Relaxed structures: Fm-3m Ag(111) on I4/m CsAgO(101)

8 cells of Ag(111) on 1 of CsAgO(101), with [21-3] along [1-1-1]; the film is strained by +2.5% and +1.2% in the plane and −1.3% along its normal. The learned potential PET-MAD placed the film on the substrate, for up to three pairs of terminations. DFT then relaxed up to 6 Å on each side of the interface, with the rest of the substrate held and the rest of the film rigid, and the same atoms of each slab alone.

The interface (56 Ag, 16 Cs and 16 O atoms), relaxed in r2SCAN+rVV10:
88
Lattice="7.7886 0 0 1.2137 7.6934 0 0 0 46.08" pbc="T T F"
Cs 4.313 5.48 7.057
O 6.623 5.734 8.295
Cs 2.631 2.254 8.77
Ag 8.546 5.417 8.852
Ag 6.587 7.633 9.005
O 2.7 5.091 9.493
O 5.312 1.82 9.8
Ag 2.633 6.966 10.348
Ag 7.232 1.496 10.464
Cs 5.394 4.532 10.77
O 1.357 1.165 11.152
Cs 1.526 3.895 12.295
Cs 4.071 0.832 12.372
O 4.195 3.571 13.469
Cs 0.264 0.233 13.933
Ag 6.075 3.278 14.222
Ag 4.185 5.477 14.216
O 7.956 2.992 14.977
O 4.181 7.381 14.966
Ag 7.952 4.896 15.727
Ag 6.062 7.094 15.722
Cs 2.871 2.446 16.011
O 7.942 6.801 16.475
Cs 6.846 1.827 17.602
Cs 2.863 6.471 17.596
O 1.768 1.497 18.724
Cs 6.839 5.852 19.188
Ag 3.648 1.204 19.477
Ag 1.757 3.402 19.471
O 5.528 0.917 20.232
O 1.754 5.306 20.221
Ag 5.525 2.821 20.982
Ag 3.634 5.02 20.977
Cs 0.444 0.371 21.266
O 5.514 4.727 21.73
Cs 8.218 4.367 22.924
Cs 5.609 7.448 22.859
O 8.329 7.097 23.922
Cs 4.386 3.969 24.324
Ag 6.993 1.287 24.708
Ag 2.395 6.865 24.784
O 4.241 6.508 25.543
O 6.809 3.122 25.555
Cs 7.095 5.824 26.474
Cs 3.688 1.37 26.699
Ag 7.868 2.332 27.178
Ag 3.334 5.926 27.467
O 1.458 1.327 28.372
Ag 1.568 5.654 29.642
Ag 7.49 0.761 29.68
Ag 2.143 2.929 29.729
Ag 7.083 3.726 29.714
Ag 4.363 4.675 29.69
Ag 3.833 7.516 29.748
Ag 4.881 1.833 29.842
Ag 6.554 6.63 29.819
Ag 3.152 1.482 32.05
Ag 0.414 2.434 32.033
Ag 7.715 5.309 32.041
Ag 2.123 7.25 32.05
Ag 5.969 0.512 32.093
Ag 5.436 3.439 32.076
Ag 2.666 4.361 32.067
Ag 4.893 6.299 32.089
Ag 4.276 0.201 34.361
Ag 1.507 1.163 34.361
Ag 6.526 2.124 34.361
Ag 3.757 3.086 34.361
Ag 0.989 4.048 34.361
Ag 6.008 5.009 34.361
Ag 3.239 5.971 34.361
Ag 8.259 6.933 34.361
Ag 7.623 0.84 36.675
Ag 4.854 1.801 36.675
Ag 2.085 2.763 36.675
Ag 7.104 3.725 36.675
Ag 4.335 4.686 36.675
Ag 1.566 5.648 36.675
Ag 6.586 6.61 36.675
Ag 3.817 7.571 36.675
Ag 5.956 0.514 38.996
Ag 3.187 1.476 38.996
Ag 0.418 2.438 38.996
Ag 5.437 3.399 38.996
Ag 2.668 4.361 38.996
Ag 7.688 5.323 38.996
Ag 4.919 6.284 38.996
Ag 2.15 7.246 38.996

The slab of I4/m CsAgO(101) alone (16 Ag, 16 Cs and 16 O atoms), relaxed in r2SCAN+rVV10:
48
Lattice="7.7886 0 0 1.2137 7.6934 0 0 0 34.56" pbc="T T F"
Cs 4.313 5.48 6.748
O 6.623 5.734 7.986
Cs 2.631 2.254 8.461
Ag 8.546 5.417 8.543
Ag 6.587 7.633 8.697
O 2.7 5.091 9.184
O 5.312 1.82 9.491
Ag 2.633 6.966 10.039
Ag 7.232 1.496 10.155
Cs 5.394 4.532 10.461
O 1.357 1.165 10.844
Cs 1.526 3.895 11.986
Cs 4.071 0.832 12.063
O 4.195 3.571 13.16
Cs 0.264 0.233 13.624
Ag 6.075 3.278 13.913
Ag 4.185 5.477 13.908
O 7.956 2.992 14.668
O 4.181 7.381 14.657
Ag 7.952 4.896 15.418
Ag 6.062 7.094 15.413
Cs 2.871 2.446 15.702
O 7.942 6.801 16.166
Cs 6.846 1.827 17.294
Cs 2.863 6.471 17.287
O 1.768 1.497 18.415
Cs 6.839 5.852 18.879
Ag 3.648 1.204 19.168
Ag 1.757 3.402 19.163
O 5.528 0.917 19.924
O 1.754 5.306 19.913
Ag 5.525 2.821 20.674
Ag 3.634 5.02 20.668
Cs 0.444 0.371 20.957
O 5.514 4.727 21.421
Cs 5.652 7.457 22.52
Cs 8.201 4.396 22.574
O 8.356 7.133 23.723
Cs 4.332 3.772 24.119
Ag 2.483 6.809 24.409
Ag 7.102 1.334 24.519
O 4.399 6.486 25.071
O 7.048 3.217 25.348
Ag 3.122 0.668 25.881
Ag 1.19 2.886 26.014
Cs 7.089 6.038 26.084
O 3.099 2.564 26.607
Cs 5.461 2.791 27.726

The strained slab of Fm-3m Ag(111) alone (40 Ag atoms), relaxed in r2SCAN+rVV10:
40
Lattice="7.7886 0 0 1.2137 7.6934 0 0 0 22.4" pbc="T T F"
Ag 7.612 0.85 6.568
Ag 4.843 1.812 6.568
Ag 2.074 2.774 6.568
Ag 7.093 3.735 6.57
Ag 4.323 4.697 6.57
Ag 1.555 5.659 6.569
Ag 6.574 6.621 6.569
Ag 3.805 7.583 6.568
Ag 5.949 0.518 8.889
Ag 3.181 1.479 8.888
Ag 0.412 2.439 8.888
Ag 5.431 3.404 8.888
Ag 2.662 4.364 8.889
Ag 7.681 5.326 8.888
Ag 4.913 6.288 8.887
Ag 2.143 7.249 8.888
Ag 4.287 0.182 11.197
Ag 1.518 1.144 11.197
Ag 6.537 2.106 11.197
Ag 3.768 3.067 11.197
Ag 1 4.029 11.197
Ag 6.019 4.991 11.197
Ag 3.25 5.952 11.197
Ag 8.27 6.914 11.197
Ag 7.634 0.821 13.511
Ag 4.865 1.782 13.511
Ag 2.096 2.744 13.511
Ag 7.115 3.706 13.511
Ag 4.346 4.667 13.511
Ag 1.577 5.629 13.511
Ag 6.597 6.591 13.511
Ag 3.828 7.552 13.511
Ag 5.967 0.495 15.832
Ag 3.198 1.457 15.832
Ag 0.429 2.419 15.832
Ag 5.448 3.38 15.832
Ag 2.679 4.342 15.832
Ag 7.699 5.304 15.832
Ag 4.93 6.265 15.832
Ag 2.161 7.227 15.832

The interface (56 Ag, 16 Cs and 16 O atoms), relaxed in r2SCAN+rVV10:
88
Lattice="7.7886 0 0 1.2137 7.6934 0 0 0 46.08" pbc="T T F"
Cs 6.077 3.4 7.06
O 6.687 5.649 8.296
Cs 2.63 2.259 8.776
Ag 6.675 7.599 8.848
Ag 8.553 5.32 9.016
O 5.441 1.873 9.489
O 2.617 4.971 9.809
Ag 7.285 1.523 10.345
Ag 2.596 6.918 10.467
Cs 5.315 4.619 10.771
O 1.355 1.166 11.155
Cs 4.095 0.885 12.296
Cs 1.469 3.879 12.378
O 4.195 3.571 13.471
Cs 0.264 0.233 13.935
Ag 6.075 3.278 14.224
Ag 4.185 5.477 14.218
O 7.956 2.992 14.979
O 4.181 7.381 14.968
Ag 7.952 4.896 15.729
Ag 6.062 7.094 15.724
Cs 2.871 2.446 16.012
O 7.942 6.801 16.476
Cs 6.846 1.827 17.604
Cs 2.863 6.471 17.598
O 1.768 1.497 18.726
Cs 6.839 5.852 19.19
Ag 3.648 1.204 19.479
Ag 1.757 3.402 19.473
O 5.528 0.917 20.234
O 1.754 5.306 20.223
Ag 5.525 2.821 20.984
Ag 3.634 5.02 20.979
Cs 0.444 0.371 21.268
O 5.514 4.727 21.732
Cs 8.225 4.392 22.857
Cs 5.594 7.449 22.926
O 8.31 7.133 23.927
Cs 4.604 3.731 24.328
Ag 2.366 6.725 24.711
Ag 7.157 1.311 24.784
O 7.092 3.191 25.54
O 4.152 6.266 25.555
Cs 6.863 6.12 26.474
Cs 1.925 3.458 26.698
Ag 3.538 7.438 27.176
Ag 6.377 2.392 27.467
O 1.544 1.261 28.37
Ag 5.834 0.696 29.642
Ag 3.232 1.69 29.727
Ag 8.026 2.643 29.748
Ag 5.304 3.611 29.688
Ag 4.789 6.446 29.714
Ag 1.925 7.309 29.678
Ag 2.577 4.565 29.841
Ag 7.577 5.47 29.82
Ag 2.474 0.06 32.032
Ag 7.498 0.998 32.049
Ag 1.96 2.913 32.049
Ag 6.452 6.824 32.04
Ag 4.729 1.984 32.066
Ag 6.99 3.882 32.088
Ag 4.25 4.864 32.075
Ag 1.443 5.847 32.092
Ag 4.158 0.376 34.36
Ag 1.389 1.338 34.36
Ag 6.409 2.299 34.36
Ag 3.64 3.261 34.36
Ag 0.871 4.223 34.36
Ag 5.89 5.184 34.36
Ag 3.121 6.146 34.36
Ag 8.141 7.108 34.36
Ag 5.829 0.697 36.675
Ag 3.06 1.659 36.675
Ag 8.079 2.621 36.675
Ag 5.31 3.583 36.675
Ag 2.541 4.544 36.675
Ag 7.561 5.506 36.675
Ag 4.792 6.468 36.675
Ag 2.023 7.429 36.675
Ag 2.479 0.063 38.996
Ag 7.498 1.025 38.996
Ag 4.729 1.986 38.996
Ag 1.96 2.948 38.996
Ag 6.98 3.91 38.996
Ag 4.211 4.871 38.996
Ag 1.442 5.833 38.996
Ag 6.461 6.795 38.996

The slab of I4/m CsAgO(101) alone (16 Ag, 16 Cs and 16 O atoms), relaxed in r2SCAN+rVV10:
48
Lattice="7.7886 0 0 1.2137 7.6934 0 0 0 34.56" pbc="T T F"
Cs 6.077 3.4 6.745
O 6.687 5.649 7.981
Cs 2.63 2.259 8.461
Ag 6.675 7.599 8.533
Ag 8.553 5.32 8.701
O 5.441 1.873 9.174
O 2.617 4.971 9.494
Ag 7.285 1.523 10.03
Ag 2.596 6.918 10.152
Cs 5.315 4.619 10.456
O 1.355 1.166 10.84
Cs 4.095 0.885 11.981
Cs 1.469 3.879 12.063
O 4.195 3.571 13.156
Cs 0.264 0.233 13.62
Ag 6.075 3.278 13.909
Ag 4.185 5.477 13.903
O 7.956 2.992 14.664
O 4.181 7.381 14.653
Ag 7.952 4.896 15.414
Ag 6.062 7.094 15.409
Cs 2.871 2.446 15.698
O 7.942 6.801 16.162
Cs 6.846 1.827 17.29
Cs 2.863 6.471 17.283
O 1.768 1.497 18.411
Cs 6.839 5.852 18.875
Ag 3.648 1.204 19.164
Ag 1.757 3.402 19.159
O 5.528 0.917 19.92
O 1.754 5.306 19.908
Ag 5.525 2.821 20.669
Ag 3.634 5.02 20.664
Cs 0.444 0.371 20.953
O 5.514 4.727 21.417
Cs 8.245 4.419 22.514
Cs 5.626 7.42 22.575
O 8.355 7.131 23.727
Cs 4.413 3.696 24.124
Ag 7.119 1.382 24.406
Ag 2.435 6.808 24.52
O 7.1 3.327 25.061
O 4.289 6.47 25.348
Ag 1.153 2.97 25.873
Ag 3.047 0.736 26.012
Cs 7.077 6.054 26.09
O 3.025 2.672 26.605
Cs 3.547 4.996 27.721
